Relaxed structures: P-3m1 La2O2S(0001) on P-3m1 Ge2As2Te5(0001)

7 cells of La2O2S(0001) on 7 of Ge2As2Te5(0001), with [5-1-40] along [5-4-10]; the film is strained by +1.7% and +1.7% in the plane and −1.4% along its normal. The learned potential PET-MAD placed the film on the substrate, for up to three pairs of terminations. DFT then relaxed up to 6 Å on each side of the interface, with the rest of the substrate held and the rest of the film rigid, and the same atoms of each slab alone.

The interface (28 As, 28 Ge, 42 La, 42 O, 21 S and 70 Te atoms), relaxed in r2SCAN+rVV10:
231
Lattice="-2.0555 10.6807 0 -8.222 -7.1205 0 0 0 67.2" pbc="T T F"
Te -8.221 -2.373 7.542
Te -4.11 -2.373 7.542
Te -6.165 1.187 7.542
Te -2.054 1.187 7.542
Te -8.221 4.747 7.542
Te -4.11 4.747 7.542
Te -2.054 8.308 7.542
As -6.166 -3.559 9.106
As -8.221 0.002 9.106
As -4.11 0.002 9.106
As 0.001 0.002 9.106
As -6.166 3.562 9.106
As -2.055 3.562 9.106
As -4.11 7.122 9.106
Te -8.218 -4.746 10.932
Te -6.162 -1.186 10.932
Te -2.051 -1.185 10.932
Te -8.218 2.375 10.932
Te -4.107 2.375 10.932
Te -6.162 5.935 10.932
Te -2.051 5.935 10.932
Ge -8.222 -2.373 12.63
Ge -4.111 -2.373 12.63
Ge -6.167 1.187 12.63
Ge -2.055 1.187 12.63
Ge -8.222 4.747 12.63
Ge -4.111 4.747 12.63
Ge -2.055 8.307 12.63
Te -6.167 -3.56 14.404
Te -8.222 0 14.404
Te -4.111 0 14.404
Te 0 0 14.404
Te -6.167 3.56 14.404
Te -2.055 3.56 14.404
Te -4.111 7.12 14.404
Ge -8.222 -4.747 16.177
Ge -6.167 -1.187 16.177
Ge -2.055 -1.187 16.177
Ge -8.222 2.374 16.177
Ge -4.111 2.373 16.177
Ge -6.167 5.934 16.177
Ge -2.055 5.934 16.177
Te -8.222 -2.373 17.878
Te -4.111 -2.373 17.878
Te -6.167 1.187 17.878
Te -2.055 1.187 17.878
Te -8.222 4.747 17.878
Te -4.111 4.747 17.878
Te -2.055 8.307 17.878
As -6.167 -3.56 19.745
As -8.222 0 19.745
As -4.111 0 19.745
As 0 0 19.745
As -6.167 3.56 19.745
As -2.055 3.56 19.745
As -4.111 7.12 19.745
Te -8.222 -4.747 21.279
Te -6.167 -1.187 21.279
Te -2.055 -1.187 21.279
Te -8.222 2.374 21.279
Te -4.111 2.373 21.279
Te -6.167 5.934 21.279
Te -2.055 5.934 21.279
Te -8.222 -2.373 24.414
Te -4.111 -2.373 24.414
Te -6.167 1.187 24.414
Te -2.055 1.187 24.414
Te -8.222 4.747 24.414
Te -4.111 4.747 24.414
Te -2.055 8.307 24.414
As -6.167 -3.56 25.948
As -8.222 0 25.948
As -4.111 0 25.948
As 0 0 25.948
As -6.167 3.56 25.948
As -2.055 3.56 25.948
As -4.111 7.12 25.948
Te -8.222 -4.747 27.814
Te -6.167 -1.187 27.814
Te -2.055 -1.187 27.814
Te -8.222 2.374 27.814
Te -4.111 2.373 27.814
Te -6.167 5.934 27.814
Te -2.055 5.934 27.814
Ge -8.222 -2.373 29.515
Ge -4.111 -2.373 29.515
Ge -6.167 1.187 29.515
Ge -2.055 1.187 29.515
Ge -8.222 4.747 29.515
Ge -4.111 4.747 29.515
Ge -2.055 8.307 29.515
Te -6.167 -3.56 31.289
Te -8.222 0 31.289
Te -4.111 0 31.289
Te 0 0 31.289
Te -6.167 3.56 31.289
Te -2.055 3.56 31.289
Te -4.111 7.12 31.289
Ge -8.222 -4.747 33.062
Ge -6.167 -1.187 33.062
Ge -2.055 -1.187 33.062
Ge -8.222 2.374 33.062
Ge -4.111 2.373 33.062
Ge -6.167 5.934 33.062
Ge -2.055 5.934 33.062
Te -8.198 -2.384 34.714
Te -6.175 1.21 34.722
Te -2.075 8.29 34.724
Te -4.115 -2.361 34.806
Te -2.057 1.182 34.843
Te -8.237 4.732 34.812
Te -4.095 4.738 34.811
As -8.187 -7.022 36.589
As -4.045 -0.095 36.585
As -2.167 3.554 36.597
As -6.2 -3.572 36.665
As -8.213 0 36.708
As -6.149 3.53 36.657
As -4.087 7.152 36.656
Te -6.165 5.937 38.127
Te -8.2 -4.805 38.196
Te -6.233 -1.198 38.207
Te -2.121 -1.17 38.199
Te -8.175 2.316 38.201
Te -4.065 2.423 38.194
Te -2.033 5.998 38.202
O -5.046 -2.559 41.09
O -8.292 -0.019 41.097
O -4.511 1.444 41.083
O -0.699 3.095 41.083
O -7.713 4.067 41.091
O -3.892 5.567 41.09
O -3.224 9.651 41.086
La -7.979 -6.293 41.61
La -7.415 -2.206 41.603
La -3.61 -0.708 41.608
La -6.836 1.838 41.605
La -3.013 3.393 41.608
La -6.237 5.917 41.627
La -2.405 7.436 41.607
S -6.54 -4.419 43.527
S -5.945 -0.362 43.527
S -2.128 1.17 43.516
S -9.168 2.188 43.529
S -5.357 3.704 43.527
S -1.543 5.242 43.528
S -4.762 7.787 43.527
La -5.064 -2.56 45.438
La -1.246 -1.032 45.436
La -8.294 -0.017 45.438
La -4.475 1.508 45.436
La -0.66 3.034 45.436
La -7.706 4.052 45.438
La -3.889 5.578 45.438
O -8 -6.29 46.057
O -7.413 -2.221 46.057
O -3.595 -0.696 46.057
O -6.825 1.847 46.057
O -3.008 3.373 46.057
O -6.238 5.916 46.057
O -2.421 7.442 46.057
O -5.065 -2.558 47.821
O -1.248 -1.032 47.821
O -8.295 -0.015 47.821
O -4.478 1.511 47.821
O -0.66 3.037 47.821
O -7.708 4.054 47.821
O -3.89 5.58 47.821
La -8.001 -6.288 48.439
La -7.413 -2.219 48.439
La -3.596 -0.694 48.439
La -6.826 1.85 48.439
La -3.009 3.375 48.439
La -6.239 5.918 48.439
La -2.421 7.444 48.439
S -6.532 -4.425 50.356
S -5.945 -0.356 50.356
S -2.128 1.17 50.356
S -9.175 2.187 50.356
S -5.358 3.713 50.356
S -1.541 5.239 50.356
S -4.771 7.782 50.356
La -5.064 -2.56 52.275
La -1.246 -1.034 52.275
La -8.294 -0.017 52.275
La -4.476 1.509 52.275
La -0.659 3.034 52.275
La -7.707 4.052 52.275
La -3.889 5.578 52.275
O -8 -6.29 52.894
O -7.413 -2.221 52.894
O -3.595 -0.696 52.894
O -6.825 1.847 52.894
O -3.008 3.373 52.894
O -6.238 5.916 52.894
O -2.421 7.442 52.894
O -5.065 -2.558 54.657
O -1.248 -1.032 54.657
O -8.295 -0.015 54.657
O -4.478 1.511 54.657
O -0.66 3.037 54.657
O -7.708 4.054 54.657
O -3.89 5.58 54.657
La -8.008 -6.292 55.273
La -7.42 -2.223 55.273
La -3.603 -0.697 55.273
La -6.833 1.846 55.273
La -3.016 3.371 55.273
La -6.246 5.914 55.273
La -2.429 7.44 55.273
S -6.537 -4.425 57.211
S -5.95 -0.356 57.211
S -2.132 1.169 57.211
S -9.18 2.187 57.211
S -5.363 3.712 57.211
S -1.545 5.238 57.211
S -4.775 7.781 57.211
La -5.07 -2.564 59.154
La -1.253 -1.039 59.154
La -8.3 -0.021 59.154
La -4.483 1.504 59.154
La -0.665 3.03 59.154
La -7.713 4.047 59.154
La -3.895 5.573 59.154
O -8.005 -6.295 59.699
O -7.418 -2.226 59.699
O -3.601 -0.7 59.699
O -6.831 1.843 59.699
O -3.013 3.369 59.699
O -6.243 5.912 59.699
O -2.426 7.438 59.699

The strained slab of P-3m1 La2O2S(0001) alone (42 La, 42 O and 21 S atoms), relaxed in r2SCAN+rVV10:
105
Lattice="-2.0555 10.6807 0 -8.222 -7.1205 0 0 0 32" pbc="T T F"
O -5.068 -2.562 6.694
O -1.251 -1.037 6.694
O -8.299 -0.022 6.694
O -4.483 1.505 6.694
O -0.665 3.032 6.694
O -7.712 4.049 6.694
O -3.894 5.575 6.694
La -8.005 -6.29 7.238
La -7.419 -2.22 7.238
La -3.601 -0.696 7.238
La -6.83 1.848 7.238
La -3.013 3.374 7.238
La -6.244 5.917 7.238
La -2.426 7.443 7.238
S -6.537 -4.427 9.16
S -5.95 -0.358 9.16
S -2.132 1.167 9.16
S -9.18 2.185 9.16
S -5.363 3.711 9.16
S -1.545 5.236 9.16
S -4.775 7.78 9.16
La -5.069 -2.562 11.076
La -1.252 -1.036 11.076
La -8.299 -0.019 11.077
La -4.482 1.507 11.076
La -0.664 3.033 11.076
La -7.712 4.05 11.076
La -3.894 5.576 11.076
O -8.004 -6.293 11.701
O -7.417 -2.224 11.701
O -3.6 -0.698 11.701
O -6.83 1.845 11.701
O -3.012 3.371 11.701
O -6.242 5.914 11.701
O -2.425 7.44 11.701
O -5.07 -2.56 13.464
O -1.252 -1.034 13.464
O -8.3 -0.017 13.464
O -4.482 1.509 13.464
O -0.665 3.034 13.464
O -7.712 4.052 13.464
O -3.895 5.578 13.464
La -8.005 -6.29 14.083
La -7.418 -2.222 14.083
La -3.6 -0.696 14.083
La -6.83 1.847 14.083
La -3.013 3.373 14.083
La -6.243 5.916 14.083
La -2.426 7.442 14.083
S -6.537 -4.427 16
S -5.95 -0.358 16
S -2.132 1.168 16
S -9.18 2.185 16
S -5.362 3.711 16
S -1.545 5.237 16
S -4.775 7.78 16
La -5.068 -2.563 17.918
La -1.251 -1.037 17.918
La -8.298 -0.019 17.918
La -4.481 1.506 17.918
La -0.664 3.032 17.918
La -7.711 4.049 17.918
La -3.894 5.575 17.918
O -8.004 -6.293 18.537
O -7.417 -2.224 18.537
O -3.6 -0.698 18.537
O -6.83 1.845 18.537
O -3.012 3.371 18.537
O -6.242 5.914 18.537
O -2.425 7.44 18.537
O -5.07 -2.56 20.3
O -1.252 -1.034 20.3
O -8.3 -0.017 20.3
O -4.482 1.509 20.3
O -0.665 3.034 20.3
O -7.712 4.052 20.3
O -3.895 5.578 20.3
La -8.012 -6.295 20.917
La -7.425 -2.226 20.917
La -3.607 -0.7 20.917
La -6.838 1.843 20.917
La -3.02 3.369 20.917
La -6.25 5.912 20.917
La -2.433 7.438 20.917
S -6.542 -4.428 22.854
S -5.954 -0.359 22.854
S -2.137 1.167 22.854
S -9.184 2.184 22.854
S -5.367 3.71 22.854
S -1.55 5.236 22.854
S -4.78 7.779 22.854
La -5.074 -2.567 24.798
La -1.257 -1.041 24.798
La -8.305 -0.024 24.798
La -4.487 1.502 24.798
La -0.67 3.028 24.798
La -7.717 4.045 24.798
La -3.9 5.571 24.798
O -8.01 -6.297 25.343
O -7.422 -2.228 25.343
O -3.605 -0.702 25.343
O -6.835 1.841 25.343
O -3.018 3.366 25.343
O -6.248 5.909 25.343
O -2.43 7.435 25.343
